Relaxed structures: amorphous Sb29Ge23S39Te9

A learned potential made each cell by melting and quenching, and DFT then relaxed it at 0 K.

A cell of the glass, with its volume free (Ge22S38Sb28Te9), relaxed in r2SCAN+rVV10:
97
Lattice="14.0037 0 0 0 14.0037 0 0 0 14.0037" pbc="T T T"
S 1.418 2.002 0.094
Sb 5.17 10.493 0.225
Ge 10.457 13.102 0.41
S 9.546 1.183 0.527
S 12.092 4.434 0.541
S 4.921 1.925 0.981
Ge 12.744 6.556 1.235
Sb 3.267 4.98 1.339
Sb 10.546 9.154 1.359
S 6.412 8.833 1.503
Sb 12.971 12.893 1.452
Ge 2.849 1.314 1.641
Sb 8.8 11.441 1.685
S 2.728 13.081 1.751
S 3.116 7.386 2.002
Sb 5.04 12.435 2.422
S 7.863 3.491 2.537
Ge 9.149 1.654 2.654
Sb 12.99 1.564 2.78
Ge 12.464 10.504 2.777
Ge 5.79 2.792 2.866
S 0.331 9.15 3.011
S 13.775 5.582 3.062
Ge 5.111 8.028 3.242
S 4.8 4.752 3.296
S 1.999 2.406 3.357
S 8.414 6.654 3.631
S 8.036 13.985 3.625
Ge 9.733 8.486 3.844
S 10.866 2.26 3.889
Te 4.045 10.507 4.202
Ge 13.826 7.377 4.379
Ge 11.025 12.979 4.438
S 5.257 1.386 4.47
Sb 1.402 11.992 4.471
S 13.27 0.031 4.779
S 12.016 10.865 4.933
Ge 3.442 2.668 5.225
Te 8.218 10.14 5.216
Ge 11.563 7.694 5.393
S 13.726 3.286 5.739
S 11.001 5.463 5.897
Sb 8.53 5.789 5.891
Sb 7.93 0.062 6.12
Sb 2.552 0.165 6.073
Te 1.76 6.712 6.087
S 8.064 2.512 6.439
S 10.323 13.65 6.58
Sb 13.995 1.16 6.99
Te 0.869 10.927 7.048
Ge 0.524 4.692 7.284
Sb 8.649 8.383 7.418
S 11.38 8.57 7.397
S 6.268 7.384 7.564
Te 5.445 11.422 7.592
S 4.896 1.5 8.211
S 1.872 3.214 8.366
Sb 11.33 11.563 8.36
Sb 2.887 12.418 8.384
Ge 10.946 5.608 8.463
Sb 4.566 8.86 8.505
Ge 8.658 2.465 8.613
Sb 5.199 3.952 8.553
S 13.26 5.587 8.877
Te 11.115 2.959 9.042
Sb 8.612 10.8 9.156
S 8.14 0.429 9.522
S 7.444 4.055 9.628
Sb 0.555 8.493 9.688
Ge 5.975 0.648 9.946
S 11.096 13.469 9.937
Te 2.789 6.454 10.187
S 12.413 10.053 10.161
S 2.041 0.714 10.742
Ge 1.281 2.993 10.716
S 5.109 12.769 10.739
Te 2.36 10.326 10.945
Sb 3.883 3.88 11.159
Sb 8.2 7.517 11.212
Sb 5.789 9.134 11.155
S 11.626 6.775 11.513
S 5.541 1.824 11.812
Sb 9.448 10.022 11.818
Ge 13.487 11.32 11.782
Ge 13.53 7.828 12.1
Ge 11.558 12.898 12.09
Ge 3.961 0.099 12.279
Ge 4.131 7.389 12.253
S 12.688 0.889 12.497
Sb 10.608 4.83 12.692
Sb 0.843 13.852 12.877
Sb 7.541 11.792 13.133
Sb 5.337 5.224 13.266
S 13.187 9.677 13.388
S 0.779 6.629 13.57
Te 8.589 6.519 13.862
Sb 2.42 8.711 13.875

A cell of the glass, with its volume free (Ge24S40Sb30Te9), relaxed in r2SCAN+rVV10:
103
Lattice="14.2515 0 0 0 14.2515 0 0 0 14.2515" pbc="T T T"
S 0.967 6.641 0.036
Sb 11.867 3.189 0.176
Sb 5.863 13.045 0.323
Ge 6.225 7.923 0.375
S 13.113 9.623 0.376
Sb 13.822 13.557 0.44
S 7.724 11.454 0.676
S 14.224 3.166 0.927
Sb 10.74 7.258 1.025
S 4.256 7.148 1.245
Sb 8.933 5.042 1.419
Te 7.609 0.76 1.499
S 2.653 1.258 1.687
S 0.769 11.95 1.886
Ge 0.4 1.25 2.085
S 4.524 12.26 2.195
Te 11.09 12.288 2.395
Ge 8.485 12.705 2.352
Sb 13.35 5.942 2.529
Te 7.037 8.774 2.77
S 5.567 3.245 2.937
S 11.377 2.419 3.224
Ge 3.67 14.106 3.195
S 2.061 4.239 3.332
Sb 10.26 9.5 3.26
Te 13.07 8.746 3.631
Sb 7.418 6.125 3.681
Sb 1.768 6.625 3.822
Ge 1.509 12.922 3.784
Ge 5.504 1.359 4.255
Ge 4.053 4.099 4.356
Ge 12.353 4.189 4.357
Sb 11.262 0.251 4.507
Sb 14.184 0.586 4.724
S 9.555 6.938 4.743
Te 7.541 12.136 4.671
Ge 7.929 0.546 4.831
Te 2.012 10.552 4.9
S 4.307 6.183 5.015
Ge 10.413 5.042 5.619
S 8.628 3.662 5.661
S 4.12 2.406 5.822
Sb 0.102 3.73 6.087
Sb 12.813 8.174 6.342
S 5.756 9.049 6.258
Sb 0.873 6.46 6.588
Ge 0.23 10.27 6.97
Sb 3.786 11.451 7.024
Te 10.905 11.856 7.07
S 7.719 0.661 7.162
S 11.311 1.658 7.166
S 2.357 13.51 7.191
Ge 9.16 2.288 7.34
S 8.954 8.629 7.629
Sb 13.542 12.731 7.581
S 10.935 5.465 7.77
S 6.703 5.864 7.758
Sb 4.748 7.315 7.806
Ge 7.011 9.625 8.017
S 7.204 11.869 7.987
Sb 12.47 3.619 8.297
Sb 5.663 3.73 8.388
S 3.306 4.583 8.417
Te 2.195 9.809 8.688
Ge 10.32 9.968 8.77
S 4.86 0.701 8.979
S 1.271 1.743 9.14
Ge 2.711 -0.001 9.283
S 8.848 3.276 9.34
S 11.951 8.555 9.35
S 5.882 8.741 9.687
Ge 8.111 12.345 9.98
S 9.6 14.001 9.979
Ge 2.291 3.496 10.098
Sb 13.483 12.258 10.477
Ge 8.389 1.522 10.681
S 9.237 10.557 10.701
Ge 6.036 0.624 10.9
S 5.94 4.094 10.909
Te 0.502 5.208 10.866
Sb 12.871 0.785 11.207
Sb 1.97 12.677 11.301
S 0.24 8.706 11.386
S 6.455 12.708 11.429
Sb 12.285 4.019 11.603
Sb 8.945 6.817 11.569
Ge 12.238 8.431 11.597
Ge 4.09 3.282 11.819
S 3.721 7.034 11.76
Sb 3.781 9.507 11.997
S 4.684 1.211 12.578
S 9.258 2.264 12.589
Sb 1.099 0.789 12.72
Ge 11.344 6.334 12.686
Sb 11.43 10.569 12.952
S 5.839 9.732 13.253
Sb 10.961 0.526 13.423
Sb 7.177 5.643 13.515
Ge 0.633 8.763 13.569
Sb 9.116 8.865 13.605
S 3.476 4.065 13.83
Ge 3.149 6.289 13.768
S 2.414 9.966 14.025

A cell of the glass, with its volume free (Ge22S38Sb28Te9), relaxed in r2SCAN+rVV10:
97
Lattice="14.0255 0 0 0 14.0255 0 0 0 14.0255" pbc="T T T"
S 1.319 8.498 0
Ge 0.979 10.672 0.204
Ge 2.28 4.728 0.391
Sb 7.194 11.138 0.604
Ge 10.219 13.434 0.638
S 0.219 5.471 0.673
Sb 7.413 5.302 1.339
Sb 2.276 13.707 1.258
Te 10.382 2.093 1.593
Ge 4.612 11.023 1.642
S 8.011 13.248 1.684
S 4.638 13.34 1.684
S 12.266 8.27 1.751
Sb 7.601 2.493 2.001
Ge 0.627 7.396 2
S 1.309 11.57 2.2
Ge 11.003 6.397 2.257
Sb 8.417 9.189 2.29
Sb 3.984 4.648 2.513
Sb 13.455 1.247 2.983
Sb 3.852 7.485 2.987
S 11.318 11.442 3.139
S 12.45 4.961 3.219
S 1.851 0.988 3.338
Ge 6.16 8.739 3.738
S 5.362 10.845 3.988
S 9.73 6.851 4.118
Ge 9.379 10.893 4.157
Sb 7.953 13.134 4.262
S 2.282 4.441 4.353
Sb 5.174 1.288 4.623
Sb 12.513 13.007 4.632
Sb 10.279 0.852 4.848
Te 7.536 2.834 4.857
S 12.947 8.633 4.885
Sb 11.124 4.21 5.159
S 2.272 9.533 5.277
Te 13.465 2.623 5.485
Ge 6.888 5.783 5.454
Ge 3.141 6.565 5.591
Ge 3.688 3.218 5.728
Ge 11.038 7.826 5.747
S 3.025 12.986 5.706
Ge 0.102 6.905 5.969
S 6.293 8.134 5.951
Ge 9.684 9.862 6.399
Sb 4.043 10.817 6.459
S 4.835 4.969 6.623
S 11.992 6.008 6.829
Sb 0.665 10.507 6.908
Te 6.992 12.756 7.209
Ge 5.446 0.793 7.284
S 10.01 1.076 7.316
S 2.318 2.452 7.344
Te 8.483 5.331 7.632
Te 11.277 11.441 7.647
Sb 2.93 0.098 7.93
Sb 7.427 9.593 7.885
Sb 12.35 0.789 8.003
S 0.017 8.32 8.003
S 2.398 10.891 8.621
S 6.383 2.152 8.84
S 12.645 3.087 8.839
Sb 4.168 7.51 8.918
Ge 8.574 7.507 9.047
S 10.748 8.041 9.503
S 1.157 5.582 9.938
Sb 7.883 13.358 9.907
Sb 1.557 8.03 9.982
S 8.383 10.843 10.24
Sb 10.829 10.381 10.278
S 11.603 0.209 10.373
Sb 4.519 1.668 10.449
Sb 3.545 5.066 10.38
Ge 11.646 2.422 10.725
S 1.259 0.833 10.829
Te 5.272 12.915 10.913
S 9.642 3.277 10.991
Te 5.37 8.937 11.001
S 6.838 5.151 11.094
Ge 7.494 7.313 11.247
Sb 0.107 12.749 11.565
S 12.858 3.358 12.386
S 9.294 0.01 12.603
Ge 0.398 1.834 12.638
S 2.167 11.719 12.662
Te 5.881 2.068 12.885
Ge 8.832 2.219 12.962
Sb 3.844 6.327 12.988
S 10.021 9.469 13.017
Ge 5.969 4.713 13.141
Sb 12.286 8.494 13.257
S 13.392 0.041 13.542
Ge 8.402 7.885 13.543
S 12.831 10.884 13.633
S 2.201 2.55 13.755
Sb 9.891 5.584 13.972

A cell of the glass, with its volume free (Ge24S40Sb30Te9), relaxed in r2SCAN+rVV10:
103
Lattice="14.2381 0 0 0 14.2381 0 0 0 14.2381" pbc="T T T"
S 4.247 10.04 0.051
Sb 8.328 11.782 0.133
Ge 0.181 13.956 0.104
Sb 9.89 1.036 0.273
Sb 5.521 1.316 0.277
Ge 0.497 8.984 0.315
Sb 1.679 4.165 0.658
Ge 5.536 5.951 0.662
Te 13.283 6.686 0.696
Sb 11.789 3.118 0.873
S 0.944 12.026 0.942
S 7.632 9.445 0.988
Sb 9.285 5.797 1.065
Sb 3.244 12.584 1.551
Sb 14.218 1.862 1.748
S 7.064 2.958 1.791
Sb 6.547 13.312 1.903
S 12.742 10.087 2.111
Ge 5.601 9.755 2.201
Ge 4.122 1.891 2.514
S 3.175 3.94 2.627
S 5.122 7.422 2.56
Ge 12.579 12.434 2.706
Sb 8.454 1.085 2.758
S 2.509 0.337 2.866
Sb 2.625 7.373 3.099
Sb 10.081 9.162 3.379
S 2.188 9.83 3.362
Te 8.177 5.436 3.736
Ge 14.236 9.966 3.817
Te 10.015 12.079 3.824
Ge 10.78 5.87 4.031
S 5.376 2.064 4.358
Te 11.024 3.024 4.53
S 13.837 11.964 4.648
Sb 13.66 1.946 4.723
Te 7.553 8.822 4.784
S 13.783 8.192 5.08
Te 0.256 4.566 5.236
Sb 6.92 11.541 5.291
Ge 10.153 0.255 5.448
Ge 4.379 0.274 5.527
S 3.009 7.245 5.472
Ge 11.606 8.656 5.517
S 4.524 11.024 5.69
S 2.302 1.374 6.031
Sb 4.709 5.463 5.995
S 7.863 0.534 6.06
S 10.872 6.688 6.312
Sb 2.503 3.676 6.694
Ge 7.938 3.066 6.918
Sb 1.647 12.649 7.047
S 11.455 10.127 7.194
S 7.863 11.404 7.578
S 5.736 3.274 7.712
S 10.594 13.893 7.688
S 7.862 5.798 7.91
Sb 4.522 10.033 7.943
Ge 8.384 13.545 7.942
Ge 5.207 1.041 7.966
Sb 8.901 8.068 8.003
Te 1.692 10.001 8.006
S 13.728 13.273 8.032
Sb 12.849 4.758 8.324
S 4.258 6.445 8.254
S 13.95 2.599 8.828
S 0.693 6.015 8.838
Sb 12.467 8.916 9.096
S 8.452 2.505 9.232
S 4.964 12.163 9.197
Ge 10.771 1.994 9.325
Ge 6.246 6.471 9.313
Ge 2.945 13.166 9.302
S 3.534 1.116 9.591
Sb 1.698 3.878 9.571
S 7.017 8.506 9.724
S 10.525 7.495 9.805
Sb 7.083 0.516 9.896
Ge 13.545 12.675 10.202
Sb 11.25 11.149 10.387
S 10.408 0.411 11.01
Ge 12.39 5.402 10.999
S 3.956 8.845 11.149
Sb 1.631 12.012 11.307
S 10.835 3.669 11.433
Te 6.171 5.03 11.488
Ge 12.579 0.325 11.588
Ge 3.443 5.251 11.92
Te 7.017 11.755 11.905
S 14.205 4.249 12.039
Sb 1.797 0.447 12.339
Ge 5.712 9.466 12.493
Ge 12.602 2.71 12.565
S 13.857 9.67 12.561
Sb 11.488 9.904 13.013
Sb 11.268 6.926 13.052
Ge 2.727 8.683 13.096
S 3.287 3.268 13.245
Sb 7.351 7.441 13.414
S 12.436 13.328 13.527
S 3.756 13.743 13.603
Sb 8.304 3.432 13.902
S 3.417 6.561 13.942

A cell of the glass, with its volume free (Ge22S38Sb28Te9), relaxed in r2SCAN+rVV10:
97
Lattice="13.9933 0 0 0 13.9933 0 0 0 13.9933" pbc="T T T"
S 13.977 2.211 0.157
Te 12.282 5.517 0.493
Sb 2.263 7.286 0.592
Sb 3.026 0.877 0.854
Sb 9.562 2.22 1.046
S 13.633 12.71 1.017
Sb 10.488 10.052 1.097
Ge 11.315 12.674 1.147
S 5.257 13.68 1.052
Sb 8.224 6.621 1.216
Sb 0.319 9.181 1.562
S 7.237 2.61 1.809
S 3.31 2.922 2.213
Ge 11.172 3.94 2.326
Sb 0.58 5.532 2.31
S 8.356 13.032 2.305
Te 6.346 9.897 2.502
Ge 10.349 0.284 2.856
Sb 2.57 10.406 2.89
Sb 6.801 4.767 2.961
Ge 8.749 10.842 3.035
S 12.643 2.558 3.238
Sb 6.064 0.126 3.286
S 13.666 7.601 3.353
S 10.734 5.551 3.855
Te 3.38 6.324 3.871
Te 12.322 11.071 4.136
Sb 0.992 12.525 4.121
S 3.464 13.931 4.181
Ge 3.201 2.132 4.307
Sb 5.847 11.405 4.842
Sb 6.285 7.522 4.957
Sb 8.814 4.686 5.146
S 9.514 2.336 5.23
Sb 2.247 8.65 5.166
Ge 10.829 13.332 5.218
S 5.086 2.89 5.287
S 1.412 2.826 5.443
Ge 11.952 2.92 5.477
S 12.763 0.594 5.679
Sb 8.624 11.031 5.754
Ge 4.141 4.858 6.027
Te 8.694 8.258 6.29
S 1.357 11.659 6.431
Sb 4.724 9.334 6.512
Ge 13.49 10.301 6.474
Sb 12.268 7.789 6.724
S 13.82 5.951 6.779
S 5.804 5.991 6.95
S 7.721 13.832 7.238
Ge 2.264 3.872 7.282
Ge 5.412 0.006 7.362
Te 11.473 11.402 7.784
Ge 13.027 0.193 7.995
Sb 8.325 1.939 8.299
S 2.211 0.267 8.399
S 10.718 0.912 8.72
S 13.71 2.523 8.79
Te 10.374 4.861 8.766
S 2.062 7.537 8.861
S 5.038 11.928 8.858
Ge 3.249 2.221 8.957
S 5.411 1.61 9.069
Sb 0.726 5.416 9.065
S 11.914 8.31 9.099
Ge 11.674 2.776 9.567
Ge 3.028 12.646 9.687
S 6.44 8.732 9.822
S 1.565 10.963 9.756
Sb 6.523 4.748 9.97
Sb 12.138 6.32 10.441
S 9.184 11.312 10.372
Sb 11.471 12.229 10.567
Ge 3.027 7.442 10.858
Sb 7.848 7.072 11.026
Te 8.298 1.196 11.062
Ge 5.449 11.59 11.147
Ge 4.206 5.271 11.224
Ge 4.731 9.219 11.197
Sb 2.422 3.207 11.344
S 0.379 13.67 11.562
S 3.832 13.097 11.723
S 11.527 2.76 11.785
S 12.521 10.368 11.849
Sb 0.793 11.259 12.124
S 1.276 7.554 12.296
Sb 6.87 3.226 12.428
Sb 7.993 12.064 12.388
Ge 13.465 3.871 12.492
S 4.008 2.181 13.01
S 11.092 13.823 13.145
Te 9.195 4.899 13.186
Ge 6.397 7.083 13.301
Ge 13.297 0.26 13.407
S 4.88 5.395 13.418
S 5.185 8.991 13.392
S 8.552 9.897 13.562

A cell of the glass, with its volume free (Ge24S40Sb30Te9), relaxed in r2SCAN+rVV10:
103
Lattice="14.2841 0 0 0 14.2841 0 0 0 14.2841" pbc="T T T"
Ge 8.081 7.769 0.308
S 5.892 7.584 0.378
S 11.698 1.388 0.487
S 12.487 7.04 0.456
S 11.688 11.969 0.555
Sb 6.359 11.508 0.771
Ge 2.674 6.469 0.85
S 4.088 12.607 0.943
Ge 6.115 1.512 1.343
S 4.125 2.536 1.312
S 7.826 2.938 1.488
Ge 0.074 6.273 1.542
S 14.112 3.973 1.644
Te 0.715 14.154 1.717
Sb 11.724 3.42 1.929
Ge 3.417 9.393 2.28
S 8.84 7.429 2.356
Ge 14.159 9.919 2.527
Sb 12.403 13.325 2.497
Ge 10.574 9.128 2.552
Ge 5.741 9.932 2.879
S 6.184 0.077 3.068
S 2.9 7.365 3.067
Sb 5.327 5.403 3.236
S 1.94 10.778 3.292
S 9.199 10.823 3.489
Ge 7.342 3.661 3.634
S 12.892 11.247 3.823
Sb 14.245 7.614 3.984
Sb 3.485 12.923 4.008
Sb 9.64 4.858 4.249
Sb 9.839 0.644 4.252
Sb 6.759 7.778 4.358
Te 2.796 2.229 4.627
S 5.256 11.359 4.648
Sb 11.491 7.563 4.663
Sb 7.105 1.346 5.005
Sb 13.231 3.951 5.048
S 13.754 0.089 5.208
Ge 10.84 2.812 5.486
Sb 3.539 4.855 5.562
Ge 9.655 10.977 5.655
Ge 0.507 2.009 5.882
S 4.995 7.673 6.211
S 2.356 12.787 6.214
Ge 11.459 9.506 6.437
Te 8.459 5.989 6.505
Sb 3.315 9.428 6.495
S 7.738 10.379 6.738
Sb 13.847 10.703 6.75
Sb 10.001 13.41 6.667
Sb 12.853 13.392 7.302
Sb 13.192 5.632 7.407
Te 5.319 3.788 7.512
S 5.42 14.058 7.804
Ge 3.75 12.643 7.959
S 0.637 1.736 8.105
S 8.385 2.207 8.108
Sb 10.811 2.55 8.125
Te 2.296 7.352 8.142
S 4.559 10.599 8.302
Sb 8.291 8.7 8.411
Sb 10.536 5.377 8.548
S 10.752 8.909 8.509
Ge 4.34 1.469 9.027
Ge 0.032 3.71 9.027
Sb 5.367 6.2 9.21
Ge 14.277 7.516 9.545
S 2.184 13.107 9.524
S 2.156 4.222 9.584
Te 13.832 10.241 9.621
Ge 8.178 1.291 10.12
S 7.582 5.637 10.157
S 9.145 13.541 10.193
S 7.663 10.057 10.533
S 6.048 1.684 10.629
Sb 2.196 10.931 10.666
S 13.393 3.033 10.98
Ge 11.529 4.329 11.114
Ge 2.235 5.44 11.431
S 4.421 5.945 11.504
S 11.071 11.01 11.529
S 10.258 7.599 11.581
Te 13.34 13.84 11.745
S 0.784 7.067 11.757
S 4.788 12.071 11.776
Ge 9.342 9.616 11.872
Te 9.482 2.649 11.985
Ge 7.351 4.531 12.175
Sb 10.422 13.238 12.342
S 2.884 0.796 12.66
Ge 9.072 6.233 12.995
Sb 4.155 2.9 13.129
Sb 5.362 9.646 13.054
Sb 0.975 12.138 13.067
S 1.968 4.086 13.202
Ge 4.478 13.641 13.273
S 6.419 0.543 13.628
Sb 14.019 1.493 13.911
Sb 11.333 5.119 13.859
S 8.796 9.868 14.046
Te 2.646 9.166 14.051
Sb 13.315 10.257 14.152
